Relaxed structures: Fd-3m Ti2C(100) on Fm-3m TaN(100)

1 cell of Ti2C(100) on 4 of TaN(100), with [01-1] along [011]; the film is strained by +1.9% and +1.9% in the plane and −2.8% along its normal. The learned potential PET-MAD placed the film on the substrate, for up to three pairs of terminations. DFT then relaxed up to 6 Å on each side of the interface, with the rest of the substrate held and the rest of the film rigid, and the same atoms of each slab alone.

The interface (12 C, 24 N, 24 Ta and 24 Ti atoms), relaxed in r2SCAN+rVV10:
84
Lattice="6.2063 0 0 0 6.2063 0 0 0 38.4" pbc="T T F"
N 2.826 3.003 7.306
N 5.929 3.003 7.306
N 2.826 6.106 7.306
N 5.929 6.106 7.306
Ta 1.272 1.448 7.667
Ta 4.376 1.448 7.667
Ta 1.272 4.551 7.667
Ta 4.376 4.551 7.667
Ta 2.865 3.025 9.592
Ta 5.969 3.025 9.592
Ta 2.865 6.128 9.592
Ta 5.969 6.128 9.592
N 1.314 1.476 9.843
N 4.418 1.476 9.843
N 1.314 4.58 9.843
N 4.418 4.58 9.843
N 2.802 3.011 11.847
N 5.905 3.011 11.847
N 2.802 6.114 11.847
N 5.905 6.114 11.847
Ta 1.259 1.462 12.058
Ta 4.362 1.462 12.058
Ta 1.259 4.565 12.058
Ta 4.362 4.565 12.058
Ta 5.939 0.076 14.077
Ta 5.962 2.845 14.071
Ta 2.823 3.181 14.076
Ta 2.846 5.949 14.072
N 4.221 1.472 14.216
N 4.563 4.556 14.216
N 1.458 1.445 14.251
N 1.121 4.582 14.252
N 2.698 3.008 16.282
N 6.071 3.024 16.28
N 2.953 6.119 16.27
N 5.817 6.119 16.272
Ta 1.282 1.358 16.429
Ta 4.39 1.595 16.378
Ta 4.377 4.439 16.375
Ta 1.278 4.675 16.435
N 4.374 1.363 18.507
Ta 2.93 3.029 18.479
Ta 5.84 3.001 18.479
N 4.395 4.669 18.507
Ta 2.749 6.11 18.543
Ta 6.019 6.129 18.543
N 1.291 1.573 18.595
N 1.272 4.458 18.597
Ti 1.286 1.393 20.602
Ti 4.389 1.358 20.604
Ti 1.278 4.641 20.601
Ti 4.382 4.676 20.604
C 2.806 6.12 20.666
C 5.966 6.12 20.666
C 4.387 1.462 22.714
Ti 2.946 3.017 22.672
Ti 5.827 3.018 22.672
C 4.386 4.572 22.714
Ti 2.949 6.12 22.708
Ti 5.824 6.121 22.708
Ti 1.284 1.58 24.775
Ti 4.387 1.587 24.783
C 2.832 3.017 24.766
C 5.943 3.018 24.766
Ti 4.387 4.448 24.783
Ti 1.284 4.455 24.776
Ti 2.723 6.121 26.822
Ti 6.053 6.121 26.822
C 1.285 1.469 26.855
Ti 2.721 3.017 26.866
Ti 6.052 3.018 26.865
C 1.286 4.565 26.856
Ti 4.386 1.361 28.847
Ti 4.387 4.673 28.846
Ti 1.285 1.346 28.932
Ti 1.285 4.688 28.933
C 2.848 6.119 28.9
C 5.927 6.119 28.898
Ti 2.974 3.017 30.762
Ti 5.8 3.015 30.756
Ti 2.966 6.117 30.938
Ti 5.806 6.117 30.936
C 4.386 1.471 31.046
C 4.39 4.558 31.046

The strained slab of Fd-3m Ti2C(100) alone (12 C and 24 Ti atoms), relaxed in r2SCAN+rVV10:
36
Lattice="6.2063 0 0 0 6.2063 0 0 0 24" pbc="T T F"
C 2.862 6.157 6.691
C 6.008 6.157 6.691
Ti 4.435 1.37 6.828
Ti 4.435 4.737 6.828
Ti 1.332 1.349 6.932
Ti 1.332 4.758 6.932
C 4.435 1.488 8.874
Ti 3.005 3.053 8.854
Ti 5.865 3.053 8.854
C 4.435 4.619 8.874
Ti 2.979 6.156 8.864
Ti 5.891 6.156 8.864
Ti 1.332 1.625 10.948
Ti 4.435 1.615 10.948
C 2.886 3.053 10.946
C 5.984 3.053 10.946
Ti 1.332 4.482 10.948
Ti 4.435 4.492 10.948
C 1.333 1.505 13.028
Ti 2.769 3.053 13.039
Ti 6.1 3.053 13.038
C 1.334 4.601 13.029
Ti 2.77 6.157 12.995
Ti 6.101 6.157 12.995
Ti 4.434 1.397 15.02
Ti 4.435 4.709 15.019
Ti 1.333 1.382 15.105
Ti 1.333 4.724 15.106
C 2.896 6.154 15.073
C 5.974 6.155 15.071
Ti 3.022 3.053 16.936
Ti 5.848 3.051 16.929
Ti 3.014 6.153 17.111
Ti 5.854 6.153 17.109
C 4.434 1.506 17.22
C 4.437 4.594 17.219
